Relaxed structures from a DFT study of Ti on Si's site at the coherent twin boundary on (111) in SiC (F-43m)

They can include metastable forms and reference structures, such as a clean host or a free molecule. Learned potentials proposed many of the starting structures, and made any amorphous part.

A guest at one site (C168Si167Ti), relaxed in r2SCAN:
336
Lattice="9.2414 -5.3355 0 0 10.671 0 0 0 35.2273" pbc="T T T"
C 4.621 -2.668 1.875
C 7.702 -2.668 1.875
C 0.001 0 1.875
C 3.081 0 1.875
C 6.162 0 1.875
C 1.541 2.667 1.875
C 4.621 2.667 1.875
C 7.702 2.668 1.875
C 0.001 5.335 1.875
C 3.081 5.335 1.875
C 6.162 5.335 1.875
C 1.541 8.003 1.875
Si 6.162 -3.557 2.501
Si 1.541 -0.89 2.502
Si 4.621 -0.89 2.502
Si 7.702 -0.89 2.502
Si 0.001 1.778 2.502
Si 3.081 1.778 2.503
Si 6.162 1.778 2.502
Si 1.541 4.446 2.502
Si 4.621 4.446 2.502
Si 7.702 4.446 2.502
Si 0.001 7.114 2.501
Si 3.081 7.114 2.502
C 6.162 -3.557 4.387
C 1.541 -0.89 4.389
C 4.621 -0.89 4.389
C 7.702 -0.89 4.389
C 0 1.778 4.389
C 3.081 1.778 4.39
C 6.162 1.778 4.389
C 1.541 4.446 4.389
C 4.621 4.446 4.389
C 7.702 4.446 4.389
C 0.001 7.114 4.387
C 3.081 7.114 4.389
Si 7.701 -4.446 5.015
Si 3.081 -1.779 5.016
Si 6.162 -1.78 5.015
Si 1.541 0.889 5.016
Si 4.622 0.889 5.016
Si 7.703 0.889 5.015
Si 0 3.557 5.016
Si 3.081 3.557 5.016
Si 6.162 3.557 5.016
Si 1.54 6.225 5.015
Si 4.622 6.225 5.015
Si 0 8.891 5.015
C 7.699 -4.446 6.9
C 3.081 -1.779 6.903
C 6.162 -1.781 6.9
C 1.54 0.888 6.903
C 4.622 0.888 6.903
C 7.704 0.889 6.9
C 0 3.557 6.903
C 3.081 3.558 6.903
C 6.162 3.557 6.903
C 1.539 6.226 6.9
C 4.623 6.226 6.9
C 0 8.89 6.9
Si 4.622 -2.667 7.535
Si 7.702 -2.669 7.535
Si 3.081 -0.001 7.534
Si 6.166 -0.003 7.529
Si 1.54 2.668 7.534
Si 4.622 2.668 7.534
Si 7.701 2.667 7.535
Si 0.002 5.336 7.535
Si 3.081 5.341 7.529
Si 6.16 5.336 7.535
Si 9.237 5.333 7.529
Si 1.54 8.004 7.535
C 4.622 -2.665 9.429
C 7.703 -2.67 9.429
C 3.081 0 9.427
C 6.172 -0.006 9.415
C 1.541 2.668 9.427
C 4.621 2.668 9.427
C 7.7 2.665 9.429
C 0.003 5.335 9.429
C 3.081 5.347 9.415
C 6.159 5.335 9.429
C 9.232 5.329 9.415
C 1.54 8.006 9.429
Si 1.529 0.882 10.04
Si 4.633 0.882 10.04
Si 3.081 3.571 10.04
Si 3.081 -1.778 10.056
Si 6.165 -1.78 10.056
Si 7.705 0.887 10.056
Si 0.001 3.556 10.056
Si 6.161 3.556 10.056
Si 9.239 3.555 10.056
Si 1.541 6.228 10.056
Si 4.621 6.228 10.056
Si 7.699 6.222 10.056
C 3.081 -1.779 11.945
C 6.171 -1.79 11.945
C 1.448 0.836 11.907
C 4.713 0.836 11.907
C 7.716 0.886 11.945
C 9.232 3.546 11.945
C 0.001 3.557 11.945
C 6.161 3.557 11.945
C 3.081 3.663 11.907
C 1.536 6.239 11.945
C 4.626 6.239 11.945
C 7.687 6.222 11.945
Si 6.161 -3.557 12.576
Si 9.222 -3.559 12.574
Si 4.633 -0.906 12.574
Si 7.703 -0.89 12.574
Ti 3.081 1.778 12.575
Si 6.181 1.777 12.574
Si 7.701 4.445 12.574
Si 1.532 4.464 12.574
Si 4.63 4.464 12.574
Si 0.001 7.114 12.576
Si 3.081 7.115 12.574
Si 1.529 9.765 12.574
C 6.161 -3.557 14.465
C 9.24 -3.556 14.465
C 4.622 -0.892 14.465
C 7.701 -0.889 14.464
C 6.164 1.779 14.465
C 1.539 4.448 14.465
C 4.623 4.448 14.465
C 7.702 4.446 14.464
C 0 7.114 14.465
C 3.081 7.113 14.464
C 1.54 9.779 14.465
C 3.081 1.778 14.578
Si 7.7 -2.667 15.095
Si 0.001 0 15.093
Si 3.081 -0.012 15.112
Si 6.161 0 15.093
Si 9.24 0.001 15.095
Si 1.531 2.673 15.112
Si 4.631 2.673 15.112
Si 7.704 2.669 15.095
Si 3.081 5.335 15.093
Si 6.163 5.337 15.095
Si 1.541 8.001 15.095
Si 4.621 8.001 15.095
C 7.7 -2.667 16.983
C 0.001 0 16.981
C 3.081 -0.011 16.997
C 6.161 0 16.981
C 9.24 0 16.983
C 1.531 2.673 16.997
C 4.63 2.673 16.997
C 7.703 2.669 16.983
C 3.081 5.334 16.981
C 6.163 5.336 16.983
C 1.541 8.001 16.983
C 4.621 8.001 16.983
Si 7.703 -4.445 17.61
Si 6.16 -1.779 17.61
Si 9.236 -1.776 17.617
Si 1.54 0.889 17.614
Si 4.622 0.889 17.614
Si 7.701 0.89 17.61
Si 3.081 3.557 17.614
Si 6.167 3.56 17.617
Si 1.54 6.223 17.61
Si 4.622 6.223 17.61
Si 0.002 8.892 17.61
Si 3.081 8.886 17.617
C 7.702 -4.446 19.497
C 6.161 -1.778 19.497
C 9.239 -1.777 19.503
C 1.54 0.889 19.5
C 4.621 0.889 19.5
C 7.701 0.89 19.497
C 3.081 3.557 19.5
C 6.165 3.559 19.503
C 1.541 6.224 19.497
C 4.621 6.224 19.497
C 0.001 8.893 19.497
C 3.081 8.889 19.503
Si 6.161 -3.557 20.125
Si 1.541 -0.89 20.127
Si 4.621 -0.89 20.127
Si 7.7 -0.888 20.127
Si 0 1.779 20.127
Si 3.081 1.778 20.127
Si 6.162 1.779 20.127
Si 1.54 4.446 20.127
Si 4.622 4.446 20.127
Si 7.704 4.447 20.127
Si 0 7.114 20.125
Si 3.081 7.111 20.127
C 6.161 -3.557 22.012
C 1.541 -0.89 22.013
C 4.621 -0.89 22.013
C 7.701 -0.889 22.014
C 0 1.778 22.013
C 3.081 1.778 22.013
C 6.162 1.778 22.013
C 1.541 4.446 22.013
C 4.621 4.446 22.013
C 7.703 4.447 22.014
C 0.001 7.114 22.012
C 3.081 7.112 22.014
Si 4.621 -2.668 22.64
Si 7.701 -2.668 22.64
Si 0.001 0 22.64
Si 3.081 0 22.64
Si 6.161 0 22.64
Si 1.541 2.667 22.64
Si 4.621 2.667 22.64
Si 7.702 2.668 22.64
Si 0 5.335 22.64
Si 3.081 5.335 22.64
Si 6.162 5.335 22.64
Si 1.541 8.003 22.64
C 4.621 -2.668 24.526
C 7.702 -2.668 24.526
C 0.001 0 24.526
C 3.081 0 24.526
C 6.161 0 24.526
C 1.541 2.667 24.526
C 4.621 2.667 24.526
C 7.702 2.667 24.526
C 0 5.335 24.526
C 3.081 5.335 24.526
C 6.162 5.335 24.526
C 1.541 8.003 24.526
Si 7.702 -4.447 25.158
Si 3.081 -1.779 25.158
Si 6.161 -1.779 25.158
Si 1.541 0.889 25.158
Si 4.621 0.889 25.158
Si 7.702 0.889 25.158
Si 0 3.557 25.158
Si 3.081 3.557 25.158
Si 6.162 3.557 25.158
Si 1.541 6.224 25.158
Si 4.621 6.224 25.158
Si 0.001 8.892 25.158
C 7.702 -4.447 27.049
C 3.081 -1.779 27.049
C 6.162 -1.779 27.049
C 1.541 0.889 27.05
C 4.621 0.889 27.05
C 7.702 0.889 27.049
C 0.001 3.557 27.049
C 3.081 3.557 27.05
C 6.162 3.557 27.049
C 1.541 6.224 27.049
C 4.621 6.224 27.049
C 0.001 8.892 27.049
Si 4.621 -2.668 27.675
Si 7.702 -2.668 27.675
Si 0.001 0 27.675
Si 3.081 0 27.675
Si 6.162 0 27.675
Si 1.541 2.667 27.675
Si 4.621 2.667 27.675
Si 7.702 2.667 27.675
Si 0.001 5.335 27.675
Si 3.081 5.335 27.675
Si 6.162 5.335 27.675
Si 1.541 8.003 27.675
C 4.621 -2.668 29.561
C 7.702 -2.668 29.561
C 0.001 0 29.561
C 3.081 0 29.561
C 6.162 0 29.561
C 1.541 2.667 29.561
C 4.621 2.667 29.561
C 7.702 2.667 29.561
C 0.001 5.335 29.561
C 3.081 5.335 29.561
C 6.162 5.335 29.561
C 1.541 8.003 29.561
Si 6.162 -3.557 30.188
Si 1.541 -0.89 30.188
Si 4.621 -0.89 30.188
Si 7.702 -0.89 30.188
Si 0.001 1.778 30.188
Si 3.081 1.778 30.188
Si 6.162 1.778 30.188
Si 1.541 4.446 30.188
Si 4.621 4.446 30.188
Si 7.702 4.446 30.188
Si 0.001 7.114 30.188
Si 3.081 7.114 30.188
C 6.162 -3.557 32.075
C 1.541 -0.89 32.075
C 4.621 -0.89 32.075
C 7.702 -0.89 32.075
C 0.001 1.778 32.075
C 3.081 1.778 32.075
C 6.162 1.778 32.075
C 1.541 4.446 32.075
C 4.621 4.446 32.075
C 7.702 4.446 32.075
C 0.001 7.114 32.075
C 3.081 7.114 32.075
Si 7.702 -4.447 32.702
Si 3.081 -1.779 32.702
Si 6.162 -1.779 32.702
Si 1.541 0.889 32.702
Si 4.621 0.889 32.702
Si 7.702 0.889 32.702
Si 0.001 3.557 32.702
Si 3.081 3.557 32.702
Si 6.162 3.557 32.702
Si 1.541 6.224 32.702
Si 4.621 6.224 32.702
Si 0.001 8.892 32.702
C 7.702 -4.447 34.589
C 3.081 -1.779 34.588
C 6.162 -1.779 34.589
C 1.541 0.889 34.589
C 4.621 0.889 34.589
C 7.702 0.889 34.589
C 0.001 3.557 34.588
C 3.081 3.557 34.589
C 6.162 3.557 34.588
C 1.541 6.225 34.589
C 4.621 6.225 34.589
C 0.001 8.892 34.589
Si 4.621 -2.668 35.216
Si 7.702 -2.668 35.216
Si 0.001 0 35.216
Si 3.081 0 35.216
Si 6.162 0 35.216
Si 1.541 2.667 35.216
Si 4.621 2.667 35.216
Si 7.702 2.668 35.216
Si 0.001 5.335 35.216
Si 3.081 5.335 35.216
Si 6.162 5.335 35.216
Si 1.541 8.003 35.216

A guest at one site (C168Si167Ti), relaxed in r2SCAN:
336
Lattice="9.2414 -5.3355 0 0 10.671 0 0 0 35.2273" pbc="T T T"
C 4.621 -2.668 1.876
C 7.701 -2.668 1.877
C 0 0 1.877
C 3.081 0 1.877
C 6.161 0 1.876
C 1.541 2.668 1.877
C 4.621 2.668 1.876
C 7.701 2.668 1.877
C 0 5.335 1.876
C 3.081 5.335 1.876
C 6.161 5.335 1.877
C 1.541 8.003 1.877
Si 6.161 -3.557 2.504
Si 1.541 -0.889 2.504
Si 4.621 -0.889 2.503
Si 7.702 -0.889 2.503
Si 0 1.778 2.504
Si 3.081 1.778 2.504
Si 6.161 1.778 2.503
Si 1.541 4.446 2.503
Si 4.621 4.446 2.503
Si 7.701 4.446 2.504
Si 0 7.114 2.504
Si 3.081 7.114 2.503
C 6.161 -3.557 4.39
C 1.541 -0.89 4.391
C 4.621 -0.89 4.39
C 7.702 -0.889 4.39
C 0 1.778 4.391
C 3.081 1.778 4.39
C 6.161 1.778 4.39
C 1.541 4.446 4.39
C 4.621 4.446 4.39
C 7.701 4.446 4.39
C 0 7.114 4.39
C 3.081 7.114 4.39
Si 7.702 -4.446 5.017
Si 3.081 -1.779 5.017
Si 6.162 -1.778 5.017
Si 1.541 0.889 5.017
Si 4.621 0.889 5.017
Si 7.701 0.889 5.017
Si 0 3.557 5.017
Si 3.081 3.557 5.017
Si 6.161 3.557 5.017
Si 1.541 6.225 5.017
Si 4.621 6.224 5.017
Si 0 8.892 5.017
C 7.702 -4.447 6.903
C 3.082 -1.779 6.903
C 6.162 -1.778 6.902
C 1.541 0.889 6.903
C 4.621 0.888 6.902
C 7.701 0.889 6.902
C 0.001 3.557 6.903
C 3.08 3.557 6.903
C 6.161 3.556 6.903
C 1.541 6.225 6.902
C 4.621 6.224 6.903
C 0.001 8.892 6.903
Si 4.623 -2.669 7.534
Si 7.702 -2.668 7.535
Si 0.001 0 7.535
Si 3.081 -0.001 7.535
Si 6.161 0 7.536
Si 1.541 2.668 7.535
Si 4.62 2.666 7.534
Si 7.701 2.667 7.535
Si 0.001 5.337 7.534
Si 3.081 5.335 7.536
Si 6.161 5.335 7.535
Si 1.541 8.003 7.535
C 4.625 -2.67 9.424
C 7.702 -2.667 9.426
C 0.001 -0.001 9.428
C 3.082 -0.001 9.426
C 6.162 -0.001 9.429
C 1.54 2.668 9.426
C 4.618 2.665 9.424
C 7.701 2.667 9.426
C 0.001 5.339 9.424
C 3.081 5.335 9.429
C 6.161 5.334 9.426
C 1.542 8.003 9.426
Si 3.086 -1.782 10.047
Si 0.001 3.562 10.047
Si 6.157 3.554 10.047
Si 7.701 -4.446 10.052
Si 6.163 -1.78 10.054
Si 1.542 0.889 10.052
Si 4.62 0.888 10.054
Si 7.702 0.89 10.054
Si 3.08 3.556 10.054
Si 1.541 6.226 10.054
Si 4.623 6.223 10.054
Si 0.001 8.891 10.052
C 7.702 -4.447 11.94
C 3.091 -1.785 11.927
C 6.164 -1.78 11.942
C 1.541 0.889 11.94
C 4.62 0.887 11.942
C 7.701 0.891 11.942
C 0.001 3.568 11.928
C 3.079 3.556 11.942
C 6.152 3.551 11.928
C 1.542 6.227 11.942
C 4.624 6.222 11.942
C 0.001 8.892 11.94
Si 6.163 -3.558 12.572
Si 1.553 -0.897 12.554
Si 4.625 -0.892 12.57
Si 7.702 -0.886 12.57
Si 0.001 1.791 12.554
Si 3.08 1.777 12.572
Si 6.159 1.776 12.57
Si 1.541 4.449 12.57
Si 4.619 4.444 12.57
Si 7.69 4.439 12.554
Si 0.001 7.114 12.572
Si 3.085 7.112 12.57
C 1.633 -0.943 14.422
C 0.001 1.883 14.422
C 7.611 4.393 14.422
C 6.162 -3.558 14.461
C 4.636 -0.893 14.461
C 7.697 -0.876 14.461
C 3.081 1.778 14.461
C 6.152 1.767 14.461
C 4.607 4.443 14.461
C 1.546 4.46 14.461
C 0.001 7.113 14.461
C 3.091 7.102 14.461
Si 4.623 -2.669 15.09
Si 7.693 -2.65 15.089
Ti 0.001 -0.001 15.092
Si 3.101 -0.002 15.089
Si 6.162 -0.001 15.091
Si 1.55 2.685 15.089
Si 4.621 2.667 15.09
Si 7.691 2.651 15.089
Si 0.001 5.336 15.09
Si 3.081 5.335 15.091
Si 6.142 5.334 15.089
Si 1.553 7.986 15.089
C 4.621 -2.668 16.979
C 7.7 -2.667 16.98
C 3.083 0 16.98
C 6.162 0 16.98
C 1.543 2.669 16.98
C 4.622 2.668 16.979
C 7.702 2.665 16.98
C 0.001 5.335 16.979
C 3.081 5.335 16.98
C 6.16 5.336 16.98
C 1.542 8.001 16.98
C 0.001 0 17.095
Si 7.692 -4.441 17.628
Si 3.081 -1.779 17.608
Si 6.16 -1.778 17.61
Si 1.551 0.895 17.628
Si 4.624 0.89 17.61
Si 7.702 0.887 17.61
Si 0.001 3.556 17.608
Si 3.083 3.558 17.61
Si 6.162 3.557 17.608
Si 1.541 6.222 17.61
Si 4.62 6.225 17.61
Si 0.001 8.881 17.628
C 7.693 -4.441 19.513
C 3.081 -1.778 19.496
C 6.16 -1.778 19.498
C 1.551 0.894 19.513
C 4.623 0.89 19.498
C 7.703 0.887 19.498
C 0.001 3.556 19.496
C 3.083 3.557 19.498
C 6.163 3.557 19.496
C 1.541 6.223 19.498
C 4.62 6.226 19.498
C 0.001 8.881 19.513
Si 6.156 -3.554 20.133
Si 1.542 -0.89 20.129
Si 4.621 -0.888 20.125
Si 7.701 -0.891 20.125
Si 0.001 1.779 20.129
Si 3.087 1.781 20.133
Si 6.163 1.778 20.125
Si 1.542 4.445 20.125
Si 4.623 4.447 20.125
Si 7.701 4.446 20.129
Si 0.001 7.107 20.133
Si 3.08 7.114 20.125
C 6.159 -3.555 22.018
C 1.541 -0.89 22.016
C 4.621 -0.889 22.013
C 7.702 -0.89 22.013
C 0.001 1.779 22.016
C 3.084 1.78 22.018
C 6.163 1.779 22.013
C 1.541 4.445 22.013
C 4.622 4.447 22.013
C 7.702 4.446 22.016
C 0.001 7.11 22.018
C 3.08 7.114 22.013
Si 4.619 -2.667 22.642
Si 7.701 -2.668 22.642
Si 0.001 0 22.642
Si 3.082 0.001 22.642
Si 6.162 0 22.64
Si 1.542 2.668 22.642
Si 4.624 2.669 22.642
Si 7.702 2.667 22.642
Si 0.001 5.333 22.642
Si 3.081 5.335 22.64
Si 6.161 5.336 22.642
Si 1.541 8.002 22.642
C 4.62 -2.667 24.528
C 7.702 -2.668 24.528
C 0.001 0 24.528
C 3.081 0 24.528
C 6.162 0 24.526
C 1.541 2.668 24.528
C 4.622 2.668 24.528
C 7.702 2.668 24.528
C 0.001 5.334 24.528
C 3.081 5.336 24.526
C 6.161 5.336 24.528
C 1.541 8.003 24.528
Si 7.702 -4.446 25.159
Si 3.081 -1.778 25.16
Si 6.161 -1.778 25.159
Si 1.541 0.889 25.159
Si 4.622 0.889 25.159
Si 7.702 0.889 25.159
Si 0.001 3.556 25.16
Si 3.081 3.557 25.159
Si 6.162 3.557 25.16
Si 1.541 6.224 25.159
Si 4.621 6.225 25.159
Si 0.001 8.892 25.159
C 7.702 -4.446 27.051
C 3.081 -1.778 27.051
C 6.161 -1.778 27.051
C 1.541 0.889 27.051
C 4.621 0.889 27.051
C 7.702 0.889 27.051
C 0 3.557 27.051
C 3.081 3.557 27.051
C 6.162 3.557 27.051
C 1.541 6.225 27.051
C 4.621 6.225 27.051
C 0 8.893 27.051
Si 4.621 -2.668 27.676
Si 7.701 -2.668 27.676
Si 0 0 27.676
Si 3.081 0 27.677
Si 6.161 0 27.676
Si 1.541 2.668 27.676
Si 4.621 2.668 27.676
Si 7.702 2.668 27.676
Si 0 5.335 27.676
Si 3.081 5.336 27.676
Si 6.161 5.336 27.676
Si 1.541 8.003 27.676
C 4.621 -2.668 29.562
C 7.701 -2.668 29.562
C 0 0 29.562
C 3.081 0 29.562
C 6.161 0 29.562
C 1.541 2.668 29.562
C 4.621 2.668 29.562
C 7.702 2.668 29.562
C 0 5.336 29.562
C 3.081 5.336 29.562
C 6.161 5.336 29.562
C 1.54 8.003 29.562
Si 6.161 -3.557 30.19
Si 1.541 -0.889 30.19
Si 4.621 -0.889 30.19
Si 7.701 -0.889 30.19
Si 0 1.779 30.19
Si 3.081 1.779 30.19
Si 6.161 1.779 30.19
Si 1.541 4.446 30.19
Si 4.621 4.446 30.19
Si 7.701 4.446 30.19
Si 0 7.114 30.19
Si 3.081 7.114 30.19
C 6.161 -3.557 32.076
C 1.54 -0.889 32.076
C 4.621 -0.889 32.076
C 7.701 -0.889 32.076
C 0 1.779 32.076
C 3.081 1.779 32.076
C 6.161 1.779 32.076
C 1.54 4.446 32.076
C 4.621 4.446 32.076
C 7.701 4.446 32.076
C 0 7.114 32.076
C 3.081 7.114 32.076
Si 7.701 -4.446 32.704
Si 3.081 -1.778 32.704
Si 6.161 -1.778 32.704
Si 1.541 0.889 32.704
Si 4.621 0.889 32.704
Si 7.701 0.889 32.704
Si 0 3.557 32.704
Si 3.081 3.557 32.704
Si 6.161 3.557 32.704
Si 1.541 6.225 32.704
Si 4.621 6.225 32.704
Si 0 8.893 32.704
C 7.701 -4.446 34.59
C 3.081 -1.779 34.59
C 6.161 -1.779 34.59
C 1.54 0.889 34.59
C 4.621 0.889 34.59
C 7.701 0.889 34.59
C 0 3.557 34.59
C 3.081 3.557 34.59
C 6.161 3.557 34.59
C 1.541 6.225 34.59
C 4.621 6.225 34.59
C 0 8.893 34.59
Si 4.621 -2.668 35.217
Si 7.701 -2.668 35.217
Si 0 0 35.217
Si 3.081 0 35.217
Si 6.161 0 35.217
Si 1.54 2.668 35.217
Si 4.621 2.668 35.217
Si 7.701 2.668 35.217
Si 0 5.336 35.217
Si 3.081 5.336 35.217
Si 6.161 5.335 35.217
Si 1.541 8.003 35.217

A guest at one site (C168Si167Ti), relaxed in r2SCAN:
336
Lattice="9.2414 -5.3355 0 0 10.671 0 0 0 35.2273" pbc="T T T"
C 4.621 -2.668 1.88
C 7.701 -2.665 1.881
C 3.082 -0.001 1.882
C 6.161 0 1.882
C 1.54 2.67 1.882
C 4.62 2.668 1.88
C 7.699 2.667 1.881
C 0 5.336 1.88
C 3.08 5.336 1.882
C 6.159 5.335 1.881
C 1.542 8.002 1.881
C 0 0 1.996
Si 6.161 -3.557 2.509
Si 1.55 -0.895 2.529
Si 4.622 -0.89 2.511
Si 7.701 -0.887 2.511
Si 0 1.79 2.529
Si 3.08 1.779 2.509
Si 6.159 1.778 2.511
Si 1.54 4.449 2.511
Si 4.618 4.446 2.511
Si 7.691 4.441 2.529
Si 0 7.114 2.509
Si 3.082 7.113 2.511
C 6.162 -3.557 4.398
C 1.549 -0.894 4.414
C 4.622 -0.89 4.399
C 7.701 -0.887 4.399
C 0 1.79 4.414
C 3.079 1.778 4.398
C 6.159 1.778 4.399
C 1.54 4.448 4.399
C 4.619 4.445 4.399
C 7.692 4.441 4.414
C 0 7.115 4.398
C 3.082 7.114 4.399
Si 7.7 -4.446 5.03
Si 3.086 -1.781 5.034
Si 6.162 -1.778 5.026
Si 1.541 0.89 5.03
Si 4.62 0.888 5.026
Si 7.7 0.891 5.026
Si 0 3.564 5.034
Si 3.079 3.557 5.026
Si 6.155 3.554 5.034
Si 1.541 6.226 5.026
Si 4.621 6.224 5.026
Si 0 8.892 5.03
C 7.701 -4.446 6.916
C 3.083 -1.78 6.918
C 6.162 -1.779 6.913
C 1.54 0.89 6.916
C 4.62 0.889 6.913
C 7.701 0.89 6.913
C 0 3.561 6.918
C 3.079 3.557 6.913
C 6.158 3.555 6.918
C 1.54 6.226 6.913
C 4.621 6.224 6.913
C 0 8.892 6.916
Si 4.623 -2.669 7.547
Si 7.701 -2.667 7.547
Si 0 0 7.547
Si 3.081 -0.001 7.547
Si 6.161 0 7.545
Si 1.54 2.669 7.547
Si 4.619 2.667 7.547
Si 7.7 2.668 7.547
Si 0 5.338 7.547
Si 3.08 5.336 7.545
Si 6.16 5.335 7.547
Si 1.541 8.003 7.547
C 4.622 -2.668 9.439
C 7.701 -2.667 9.438
C 0 0 9.438
C 3.081 0 9.438
C 6.161 0 9.437
C 1.54 2.668 9.438
C 4.62 2.667 9.439
C 7.701 2.668 9.438
C 0 5.337 9.439
C 3.08 5.336 9.437
C 6.161 5.336 9.438
C 1.541 8.004 9.438
Si 7.701 -4.446 10.064
Si 3.081 -1.779 10.064
Si 6.161 -1.778 10.064
Si 1.54 0.89 10.064
Si 4.621 0.889 10.064
Si 7.701 0.89 10.064
Si 0 3.558 10.064
Si 3.08 3.557 10.064
Si 6.16 3.557 10.064
Si 1.54 6.225 10.064
Si 4.621 6.225 10.064
Si 0 8.893 10.064
C 7.701 -4.446 11.95
C 3.081 -1.778 11.95
C 6.161 -1.778 11.95
C 1.54 0.89 11.95
C 4.621 0.889 11.95
C 7.701 0.89 11.95
C 0 3.557 11.95
C 3.08 3.557 11.95
C 6.161 3.557 11.95
C 1.541 6.225 11.95
C 4.621 6.225 11.95
C 0 8.893 11.95
Si 6.161 -3.557 12.577
Si 1.54 -0.889 12.577
Si 4.621 -0.889 12.577
Si 7.701 -0.889 12.577
Si 0 1.779 12.577
Si 3.081 1.779 12.577
Si 6.161 1.779 12.577
Si 1.54 4.447 12.577
Si 4.621 4.447 12.577
Si 7.701 4.447 12.577
Si 0 7.114 12.577
Si 3.081 7.114 12.577
C 6.161 -3.557 14.464
C 1.54 -0.889 14.464
C 4.621 -0.889 14.464
C 7.701 -0.889 14.464
C 0 1.779 14.464
C 3.081 1.779 14.464
C 6.161 1.779 14.464
C 1.54 4.447 14.464
C 4.621 4.447 14.464
C 7.701 4.447 14.464
C 0 7.114 14.464
C 3.081 7.114 14.464
Si 4.621 -2.667 15.091
Si 7.701 -2.667 15.091
Si 0 0 15.091
Si 3.081 0 15.091
Si 6.161 0 15.091
Si 1.54 2.668 15.091
Si 4.621 2.668 15.091
Si 7.701 2.668 15.091
Si 0 5.336 15.091
Si 3.081 5.336 15.091
Si 6.161 5.336 15.091
Si 1.54 8.004 15.091
C 4.621 -2.667 16.977
C 7.701 -2.667 16.977
C 0 0.001 16.977
C 3.081 0 16.977
C 6.161 0 16.977
C 1.54 2.668 16.977
C 4.621 2.668 16.977
C 7.701 2.668 16.977
C 0 5.336 16.977
C 3.081 5.336 16.977
C 6.161 5.336 16.977
C 1.54 8.004 16.977
Si 7.701 -4.446 17.605
Si 3.081 -1.778 17.605
Si 6.161 -1.778 17.605
Si 1.54 0.89 17.605
Si 4.621 0.89 17.605
Si 7.701 0.89 17.605
Si 0 3.558 17.605
Si 3.081 3.558 17.605
Si 6.161 3.558 17.605
Si 1.54 6.225 17.605
Si 4.621 6.225 17.605
Si 0 8.893 17.605
C 7.701 -4.446 19.491
C 3.08 -1.778 19.491
C 6.161 -1.778 19.491
C 1.54 0.89 19.491
C 4.621 0.89 19.491
C 7.701 0.89 19.491
C 0 3.558 19.491
C 3.08 3.558 19.491
C 6.161 3.558 19.491
C 1.54 6.225 19.491
C 4.621 6.225 19.491
C 0 8.893 19.491
Si 6.161 -3.556 20.118
Si 1.54 -0.889 20.118
Si 4.621 -0.889 20.118
Si 7.701 -0.889 20.118
Si 0 1.779 20.118
Si 3.08 1.779 20.118
Si 6.161 1.779 20.118
Si 1.54 4.447 20.118
Si 4.621 4.447 20.118
Si 7.701 4.447 20.118
Si 0 7.115 20.118
Si 3.08 7.115 20.118
C 6.161 -3.556 22.005
C 1.54 -0.889 22.005
C 4.621 -0.889 22.005
C 7.701 -0.889 22.005
C 0 1.779 22.005
C 3.08 1.779 22.005
C 6.161 1.779 22.005
C 1.54 4.447 22.005
C 4.621 4.447 22.005
C 7.701 4.447 22.005
C 0 7.115 22.005
C 3.08 7.115 22.005
Si 4.621 -2.667 22.632
Si 7.701 -2.667 22.632
Si 0 0.001 22.632
Si 3.08 0.001 22.632
Si 6.161 0.001 22.632
Si 1.54 2.668 22.632
Si 4.621 2.668 22.632
Si 7.701 2.668 22.632
Si 0 5.336 22.632
Si 3.08 5.336 22.632
Si 6.161 5.336 22.632
Si 1.54 8.004 22.632
C 4.62 -2.667 24.518
C 7.701 -2.667 24.518
C 0 0.001 24.518
C 3.08 0.001 24.518
C 6.161 0.001 24.518
C 1.54 2.668 24.518
C 4.62 2.668 24.518
C 7.701 2.668 24.518
C 0 5.336 24.518
C 3.08 5.336 24.518
C 6.161 5.336 24.518
C 1.54 8.004 24.518
Si 7.701 -4.446 25.15
Si 3.08 -1.778 25.149
Si 6.16 -1.778 25.15
Si 1.54 0.89 25.15
Si 4.621 0.89 25.15
Si 7.701 0.89 25.15
Si 0 3.557 25.149
Si 3.08 3.558 25.15
Si 6.161 3.558 25.149
Si 1.54 6.225 25.15
Si 4.62 6.225 25.15
Si 0 8.893 25.15
C 7.701 -4.446 27.042
C 3.079 -1.777 27.04
C 6.16 -1.778 27.042
C 1.54 0.89 27.042
C 4.621 0.89 27.042
C 7.701 0.889 27.042
C 0 3.557 27.04
C 3.08 3.558 27.042
C 6.161 3.558 27.04
C 1.54 6.225 27.042
C 4.62 6.226 27.042
C 0 8.893 27.042
Si 4.619 -2.666 27.666
Si 7.701 -2.667 27.667
Si 0 0.001 27.667
Si 3.08 0.001 27.666
Si 6.161 0.001 27.668
Si 1.54 2.668 27.667
Si 4.622 2.669 27.666
Si 7.701 2.668 27.666
Si 0 5.334 27.666
Si 3.08 5.336 27.668
Si 6.16 5.336 27.666
Si 1.54 8.004 27.666
C 4.616 -2.665 29.551
C 7.7 -2.667 29.553
C 0 0 29.554
C 3.08 0.001 29.553
C 6.16 0 29.556
C 1.541 2.668 29.553
C 4.624 2.67 29.551
C 7.701 2.668 29.553
C 0 5.332 29.551
C 3.08 5.336 29.556
C 6.16 5.337 29.553
C 1.539 8.003 29.553
Si 6.156 -3.554 30.175
Si 1.54 -0.889 30.18
Si 4.619 -0.888 30.183
Si 7.701 -0.89 30.183
Si -0.001 1.78 30.18
Si 3.085 1.782 30.175
Si 6.162 1.779 30.183
Si 1.54 4.445 30.183
Si 4.621 4.448 30.183
Si 7.7 4.446 30.18
Si 0 7.109 30.175
Si 3.079 7.115 30.183
C 6.151 -3.551 32.056
C 1.54 -0.889 32.068
C 4.618 -0.887 32.071
C 7.7 -0.892 32.071
C 0 1.779 32.069
C 3.09 1.784 32.056
C 6.163 1.78 32.071
C 1.54 4.444 32.071
C 4.622 4.448 32.071
C 7.7 4.446 32.068
C 0 7.103 32.056
C 3.077 7.115 32.071
Si 7.689 -4.439 32.683
Si 3.079 -1.778 32.7
Si 6.157 -1.777 32.699
Si 1.551 0.896 32.683
Si 4.623 0.892 32.699
Si 7.701 0.886 32.699
Si 0 3.556 32.7
Si 3.083 3.559 32.699
Si 6.161 3.558 32.7
Si 1.539 6.221 32.699
Si 4.617 6.227 32.699
Si 0 8.879 32.683
C 7.61 -4.393 34.551
C 3.08 -1.778 34.589
C 6.151 -1.767 34.589
C 1.631 0.942 34.551
C 4.635 0.892 34.589
C 7.696 0.876 34.589
C 0 3.557 34.589
C 3.09 3.568 34.589
C 6.161 3.557 34.589
C 1.545 6.211 34.589
C 4.606 6.228 34.589
C 0 8.787 34.55
Si 4.619 -2.667 35.218
Si 7.689 -2.651 35.218
Ti 0 0 35.22
Si 3.1 0.002 35.218
Si 6.16 0 35.22
Si 7.692 2.65 35.218
Si 1.551 2.685 35.218
Si 4.621 2.669 35.218
Si 0 5.334 35.218
Si 3.08 5.336 35.22
Si 6.141 5.337 35.218
Si 1.549 7.985 35.218
